Relaxed point defects in HgZn2Te3 (Cc)

Each is one defect in a periodic cell, named by the atoms that it adds and removes. Nearby atoms may have rearranged, and its site needn't be the most stable one. Unless it was free, the lattice is the bulk crystal's, which may come from another functional.

Zn in place of one Te atom (Hg8Te23Zn17, charge +2), relaxed in r2SCAN+rVV10:
48
Lattice="-6.3148 6.6098 7.174 -6.3148 -6.6098 7.174 8.904 6.6098 7.1857" pbc="T T T"
Zn 0.152 1.183 2.692
Hg -1.442 -1.492 3.672
Te -4.986 -3.154 6.296
Te -5.176 1.074 6.271
Te -1.143 3.415 6.263
Te -1.173 -1.179 6.408
Te -4.99 5.35 6.384
Te 2.609 5.39 6.382
Hg -2.535 1.157 7.183
Zn 1.343 3.274 7.203
Zn -2.49 5.527 7.152
Zn 5.088 5.5 7.188
Te -2.455 -3.434 9.793
Te -6.383 -1.064 9.802
Te -6.162 3.125 9.801
Te 1.377 3.139 9.845
Te -2.592 5.508 9.79
Te 4.944 5.556 9.834
Te 1.334 7.867 9.948
Te -2.418 1.235 9.994
Hg -3.715 -1.116 10.749
Hg 0.123 5.483 10.716
Zn -7.579 1.093 10.762
Zn 0.076 1.066 10.804
Zn 3.827 3.33 10.804
Zn -3.718 3.359 10.81
Zn -3.527 7.675 10.835
Zn 3.783 7.703 10.848
Zn -7.754 -2.945 10.882
Te -7.663 1.087 13.387
Te -3.666 3.448 13.435
Te -3.899 7.695 13.393
Te 0.105 10.068 13.422
Te -0.044 1.077 13.468
Te 0.069 5.379 13.54
Hg 2.637 1.105 14.212
Hg -5.001 1.146 14.289
Zn -8.801 3.253 14.319
Hg -1.19 7.752 14.278
Zn 2.556 9.859 14.349
Zn -1.205 3.266 14.362
Zn -4.98 5.498 14.38
Zn 2.535 5.517 14.357
Te -1.142 3.102 17.022
Te -5.101 5.507 17.01
Te -1.158 7.859 17.113
Hg -2.413 5.496 17.884
Zn -6.288 3.36 17.957

Zn in place of one Te atom (Hg8Te23Zn17, charge -2), relaxed in r2SCAN+rVV10:
48
Lattice="-6.3148 6.6098 7.174 -6.3148 -6.6098 7.174 8.904 6.6098 7.1857" pbc="T T T"
Zn 0.362 1.972 2.939
Te -1.212 -1.34 6.08
Te -5.182 1.055 6.16
Te -5.093 -3.33 6.312
Te -1.267 3.483 6.262
Te 2.557 5.287 6.354
Te -5.137 5.536 6.424
Hg -2.443 0.983 6.922
Zn -6.278 -1.151 7.139
Zn -6.228 3.265 7.138
Zn -2.585 -3.298 7.153
Zn 1.201 3.213 7.197
Zn -2.649 5.517 7.216
Zn 5.01 5.473 7.295
Hg -6.929 -5.464 7.893
Te -2.556 -3.628 9.844
Te -6.403 -0.87 9.796
Te -2.454 1.168 9.801
Te 1.426 3.121 9.847
Te -6.24 3.164 9.807
Te -2.549 5.478 9.879
Te 5.265 5.523 9.893
Te 1.361 7.841 9.933
Hg -6.105 5.982 10.182
Hg -3.701 -1.2 10.667
Zn 0.014 1.04 10.683
Zn -3.756 3.253 10.717
Hg 0.145 5.44 10.72
Zn 3.894 7.585 10.705
Zn -7.53 -3.001 10.761
Zn -7.649 1.188 10.829
Zn -0.068 9.896 10.802
Zn 3.923 3.484 10.851
Zn -3.935 7.477 11.015
Te -0.271 1.012 13.291
Te -3.73 3.443 13.392
Te 0.11 10.05 13.446
Te -7.709 1.075 13.454
Te 0.086 5.34 13.565
Te -3.861 7.616 13.612
Hg -4.999 1.088 14.247
Zn -1.259 3.207 14.333
Zn -5.195 5.435 14.386
Hg -1.117 7.729 14.405
Te -1.084 3.12 16.995
Te -5.157 5.414 17.019
Te -1.225 7.834 17.214
Hg -2.422 5.371 17.993

Zn in place of one Te atom (Hg8Te23Zn17, charge -4), relaxed in r2SCAN+rVV10:
48
Lattice="-6.3148 6.6098 7.174 -6.3148 -6.6098 7.174 8.904 6.6098 7.1857" pbc="T T T"
Hg -1.062 -0.536 3.057
Zn -1.426 2.993 3.358
Zn 0.323 1.515 3.514
Te -4.894 -3.173 6.193
Te -1.128 -1.279 6.239
Te -5.143 1.095 6.222
Te -1.232 3.549 6.254
Te 2.57 5.296 6.305
Te -5.11 5.602 6.559
Hg -2.348 1.097 6.993
Zn 5.051 5.534 7.139
Zn -6.217 -1.14 7.186
Zn 1.224 3.188 7.168
Zn -6.195 3.309 7.225
Zn -2.598 5.493 7.288
Hg -6.46 -5.041 8.127
Te -2.316 -3.482 9.83
Te -6.511 -1.229 9.82
Te 1.405 3.022 9.82
Te 4.915 5.488 9.756
Te -2.568 1.192 9.883
Te -6.342 3.225 9.868
Te -2.565 5.465 9.923
Te 1.274 7.782 9.979
Hg -3.825 -1.251 10.601
Zn -7.418 1.037 10.745
Zn -3.884 3.318 10.729
Hg 0.11 5.312 10.742
Zn -3.76 7.657 10.706
Zn -0.111 1.049 10.776
Zn 3.9 3.347 10.781
Zn 3.772 7.617 10.755
Te -7.662 1.04 13.422
Te -0.018 1.036 13.375
Te -3.724 3.437 13.401
Te -3.758 7.671 13.472
Te 0.168 10.051 13.451
Te 0.137 5.319 13.585
Hg -4.984 1.076 14.296
Zn -1.242 3.153 14.278
Zn -8.752 3.308 14.34
Zn -5.045 5.54 14.392
Hg -1.134 7.722 14.422
Te -1.344 3.149 16.937
Te -5.058 5.558 17.035
Te -1.073 7.805 17.238
Zn -6.212 3.397 17.967
Hg -2.373 5.468 18.168

Zn in place of one Te atom (Hg8Te23Zn17, charge -1, atomic moments summing to 0.6 μB), loosely relaxed in r2SCAN+rVV10:
48
Lattice="-6.3148 6.6098 7.174 -6.3148 -6.6098 7.174 8.904 6.6098 7.1857" pbc="T T T"
Zn 0.339 1.993 2.803
Te -1.212 -1.33 6.1
Te -5.164 1.071 6.195
Te -1.252 3.443 6.232
Te -5.064 -3.215 6.261
Te 2.582 5.319 6.387
Te -5.107 5.444 6.413
Hg -2.427 0.976 7.01
Zn -2.574 -3.303 7.154
Zn -6.29 3.227 7.184
Zn 1.205 3.242 7.188
Zn -2.606 5.495 7.19
Zn 5.039 5.482 7.331
Hg -6.51 -5.451 7.553
Te -2.622 -3.63 9.84
Te -6.429 -0.874 9.811
Te 1.395 3.116 9.843
Te -6.272 3.173 9.835
Te -2.539 5.415 9.845
Te -2.429 1.156 9.881
Te 5.275 5.543 9.922
Te 1.34 7.844 9.952
Hg -6.123 5.995 10.275
Zn -7.564 -3.024 10.735
Hg -3.743 -1.187 10.71
Zn -3.787 3.227 10.733
Hg 0.148 5.446 10.739
Zn 3.871 7.586 10.74
Zn 0.04 1.036 10.783
Zn -7.682 1.192 10.817
Zn 3.89 3.487 10.77
Zn -0.099 9.872 10.824
Zn -3.862 7.42 10.934
Te -0.141 1.028 13.419
Te -7.729 1.075 13.446
Te -3.71 3.425 13.407
Te -3.929 7.623 13.532
Te 0.083 10.043 13.458
Te 0.067 5.35 13.574
Hg -5.025 1.099 14.268
Zn -1.246 3.215 14.375
Zn -5.186 5.421 14.383
Zn 2.587 5.518 14.352
Hg -1.193 7.725 14.365
Te -1.121 3.125 17.029
Te -5.205 5.407 17.027
Te -1.259 7.838 17.19
Hg -2.484 5.405 17.933

Zn in place of one Te atom (Hg8Te23Zn17, charge -3, atomic moments summing to 0.6 μB), relaxed in r2SCAN+rVV10:
48
Lattice="-6.3148 6.6098 7.174 -6.3148 -6.6098 7.174 8.904 6.6098 7.1857" pbc="T T T"
Hg -0.698 -0.773 2.887
Zn 0.298 1.499 3.432
Te -1.156 -1.295 6.148
Te -5.137 1.074 6.171
Te -1.228 3.518 6.191
Te -4.983 -3.306 6.293
Te 2.575 5.295 6.332
Te -5.175 5.637 6.593
Hg -2.371 1.069 6.949
Zn -6.206 -1.15 7.134
Zn 1.215 3.202 7.181
Zn -6.179 3.287 7.174
Zn -2.644 5.47 7.233
Zn 5.037 5.483 7.225
Hg -6.94 -4.934 8.172
Te -2.358 -3.499 9.829
Te -6.425 -1.076 9.787
Te -2.486 1.205 9.838
Te -6.253 3.042 9.819
Te 1.413 3.091 9.841
Te 5.078 5.481 9.845
Te -2.611 5.507 9.887
Te 1.325 7.794 9.967
Zn -7.584 -3.342 10.475
Hg -3.733 -1.199 10.64
Zn -0.033 1.057 10.736
Zn -3.811 3.304 10.724
Hg 0.066 5.374 10.724
Zn 3.847 7.613 10.713
Zn -7.556 1.043 10.834
Zn 3.903 3.388 10.854
Zn -3.755 7.688 10.892
Te -0.155 1.02 13.348
Te -3.736 3.445 13.394
Te -7.673 1.036 13.465
Te 0.168 10.046 13.459
Te 0.135 5.309 13.576
Te -3.753 7.661 13.568
Hg -4.974 1.084 14.29
Zn -1.277 3.186 14.319
Zn -8.798 3.312 14.323
Zn -5.101 5.511 14.379
Hg -1.062 7.709 14.431
Te -1.254 3.184 16.989
Te -5.087 5.51 17.023
Te -1.146 7.802 17.243
Zn -6.244 3.356 17.978
Hg -2.44 5.452 18.19

Hg in place of one Te atom (Hg17Te47Zn32, charge +2), relaxed in r2SCAN+rVV10:
96
Lattice="5.0202 0 -14.3539 -15.2188 0 -0.0117 -7.6094 13.2197 -0.0058" pbc="T T T"
Hg -2.574 1.162 -14.355
Te -10.241 5.519 -11.751
Te -2.704 5.521 -11.755
Te -14.085 12.086 -11.765
Te -6.531 12.162 -11.769
Te -6.329 3.219 -11.739
Te 1.281 3.188 -11.726
Te -2.447 9.75 -11.744
Te -10.108 9.753 -11.744
Te -2.532 1.222 -11.557
Te -13.936 7.809 -11.582
Te -6.317 7.867 -11.574
Hg -10.129 1.225 -11.498
Zn -0.029 1.13 -10.767
Zn -3.845 3.35 -10.769
Zn -11.437 7.693 -10.792
Zn -3.82 7.694 -10.784
Zn -7.665 9.968 -10.763
Hg -11.407 12.046 -10.768
Zn -7.251 1.066 -10.665
Zn -11.632 3.635 -10.677
Hg -7.617 5.541 -10.696
Hg -0.114 5.512 -10.721
Zn -15.217 9.932 -10.741
Hg -4.055 11.716 -10.662
Te -11.545 7.69 -8.159
Te -3.948 7.719 -8.156
Te -7.749 1.087 -8.137
Te -0.184 1.088 -8.144
Te -11.361 3.401 -8.117
Te -3.766 3.467 -8.133
Te -15.17 10.017 -8.122
Te -7.559 10.065 -8.131
Te -15.196 5.379 -7.956
Te -11.405 11.977 -7.972
Te -18.99 12.07 -7.961
Te -7.588 5.421 -7.934
Hg -5.04 1.155 -7.183
Zn -8.876 3.279 -7.188
Zn -1.309 3.259 -7.164
Zn -12.686 5.523 -7.205
Zn -5.077 5.542 -7.185
Hg -16.553 7.736 -7.173
Hg -8.924 7.8 -7.165
Zn -12.709 9.839 -7.161
Zn -5.089 9.893 -7.198
Zn -16.465 12.093 -7.217
Zn -8.903 12.112 -7.183
Hg -12.827 1.176 -7.132
Te -8.815 3.171 -4.551
Te -12.803 5.499 -4.565
Te -5.196 5.53 -4.553
Te -5.011 9.791 -4.552
Te -16.611 12.123 -4.582
Te -1.219 3.162 -4.522
Te -12.623 9.763 -4.53
Te -9.01 12.129 -4.545
Te -12.642 1.207 -4.351
Te -5.058 1.209 -4.384
Te -16.449 7.82 -4.383
Te -8.844 7.819 -4.372
Zn -10.115 1.087 -3.632
Zn -2.556 1.093 -3.61
Zn -13.972 3.341 -3.607
Zn -6.346 3.353 -3.612
Hg -10.17 5.454 -3.594
Hg -2.559 5.463 -3.602
Zn -13.941 7.681 -3.619
Zn -6.333 7.717 -3.621
Zn -10.154 9.949 -3.61
Zn -17.76 9.955 -3.622
Hg -13.98 12.053 -3.603
Hg -6.377 12.054 -3.587
Te -10.226 1.087 -0.991
Te -6.271 3.448 -0.963
Te -14.074 7.69 -0.981
Te -6.453 7.702 -0.982
Te -10.093 10.022 -0.962
Te -17.675 10.052 -0.977
Te -2.697 1.093 -0.95
Te -13.863 3.469 -0.933
Te -17.724 5.416 -0.809
Te -10.097 5.388 -0.792
Te -21.479 11.946 -0.766
Te -13.905 12.008 -0.8
Hg -15.206 1.108 -0.447
Zn -11.374 3.231 -0.034
Zn -3.81 3.303 -0.021
Zn -15.244 5.536 -0.037
Zn -7.586 5.525 -0.037
Hg -11.455 7.726 -0.01
Hg -19.046 7.79 -0.026
Zn -7.655 9.829 -0.03
Zn -15.209 9.871 -0.035
Zn -18.946 12.145 -0.046
Zn -11.397 12.084 -0.049
